Relaxed structures: C2/m NbAs2(001) on Pnnm NiSb2(101)

10 cells of NbAs2(001) on 4 of NiSb2(101), with [1-70] along [10-1]; the film is strained by +2.2% and −0.4% in the plane and −0.6% along its normal. The learned potential PET-MAD placed the film on the substrate, for up to three pairs of terminations. DFT then relaxed up to 6 Å on each side of the interface, with the rest of the substrate held and the rest of the film rigid, and the same atoms of each slab alone.

The strained slab of C2/m NbAs2(001) alone (80 As and 40 Nb atoms), relaxed in r2SCAN+rVV10:
120
Lattice="0 12.8928 0 -12.5889 -6.4464 0 0 0 25.6" pbc="T T F"
As -8.403 -3.496 6.961
As -9.662 -0.275 6.961
As -4.626 -0.275 6.961
As -10.92 2.948 6.961
As -5.885 2.948 6.961
As -0.85 2.949 6.961
As -12.18 6.172 6.961
As -7.144 6.173 6.961
As -2.108 6.171 6.961
As -3.367 9.395 6.961
As -10.608 -2.498 7.514
As -5.573 -2.498 7.513
As -11.867 0.725 7.513
As -6.832 0.725 7.513
As -1.796 0.726 7.513
As -8.09 3.949 7.513
As -3.055 3.948 7.514
As -9.349 7.172 7.514
As -4.313 7.171 7.514
As -0.536 10.395 7.513
Nb -9.17 -3.796 9.443
Nb -10.428 -0.573 9.443
Nb -5.393 -0.573 9.442
Nb -11.687 2.65 9.442
Nb -6.652 2.65 9.443
Nb -1.616 2.65 9.443
Nb -7.911 5.873 9.442
Nb -2.875 5.873 9.443
Nb -4.134 9.096 9.442
Nb -0.357 12.319 9.442
As -11.679 -4.695 10.004
As -7.902 -1.471 10.004
As -9.161 1.752 10.004
As -4.125 1.752 10.004
As -10.42 4.975 10.004
As -5.384 4.975 10.004
As -0.349 4.975 10.004
As -6.643 8.198 10.004
As -1.608 8.198 10.004
As -2.866 11.421 10.004
As -10.314 -2.379 11.498
As -5.278 -2.379 11.498
As -11.572 0.844 11.498
As -6.537 0.844 11.498
As -1.501 0.844 11.498
As -7.796 4.068 11.498
As -2.76 4.068 11.498
As -9.055 7.291 11.498
As -4.019 7.291 11.498
As -0.242 10.514 11.498
Nb -7.806 -3.282 12.069
Nb -9.065 -0.059 12.069
Nb -4.029 -0.059 12.069
Nb -10.323 3.165 12.069
Nb -5.288 3.165 12.069
Nb -0.252 3.165 12.069
Nb -11.582 6.388 12.069
Nb -6.547 6.388 12.069
Nb -1.511 6.388 12.069
Nb -2.77 9.611 12.069
As -11.422 -4.613 13.928
As -7.646 -1.39 13.928
As -8.905 1.833 13.928
As -3.869 1.833 13.928
As -10.164 5.056 13.928
As -5.128 5.056 13.928
As -0.092 5.056 13.928
As -6.387 8.279 13.928
As -1.351 8.279 13.928
As -2.61 11.503 13.928
As -9.121 -3.78 14.338
As -10.38 -0.556 14.338
As -5.344 -0.556 14.338
As -11.638 2.667 14.338
As -6.603 2.667 14.338
As -1.567 2.667 14.338
As -7.862 5.89 14.338
As -2.826 5.89 14.338
As -4.085 9.113 14.338
As -0.308 12.336 14.338
Nb -9.02 -1.895 16.251
Nb -3.985 -1.894 16.251
Nb -10.279 1.329 16.251
Nb -5.244 1.329 16.251
Nb -0.208 1.329 16.251
Nb -11.538 4.552 16.251
Nb -6.502 4.552 16.251
Nb -1.467 4.552 16.251
Nb -7.761 7.775 16.251
Nb -2.726 7.775 16.251
As -11.473 -2.769 16.411
As -6.437 -2.769 16.411
As -7.696 0.455 16.411
As -2.66 0.455 16.411
As -8.955 3.678 16.411
As -3.919 3.678 16.411
As -10.214 6.901 16.411
As -5.178 6.901 16.411
As -0.142 6.901 16.411
As -1.401 10.124 16.411
Nb -10.631 -4.295 18.284
Nb -11.89 -1.071 18.284
Nb -6.854 -1.072 18.284
Nb -8.113 2.152 18.284
Nb -3.078 2.152 18.284
Nb -9.372 5.375 18.284
Nb -4.337 5.375 18.284
Nb -5.595 8.598 18.284
Nb -0.56 8.598 18.284
Nb -1.819 11.821 18.284
As -8.193 -3.428 18.606
As -9.452 -0.205 18.606
As -4.417 -0.205 18.606
As -10.711 3.018 18.606
As -5.676 3.018 18.606
As -0.64 3.018 18.606
As -11.97 6.242 18.606
As -6.935 6.242 18.606
As -1.899 6.241 18.606
As -3.158 9.465 18.606
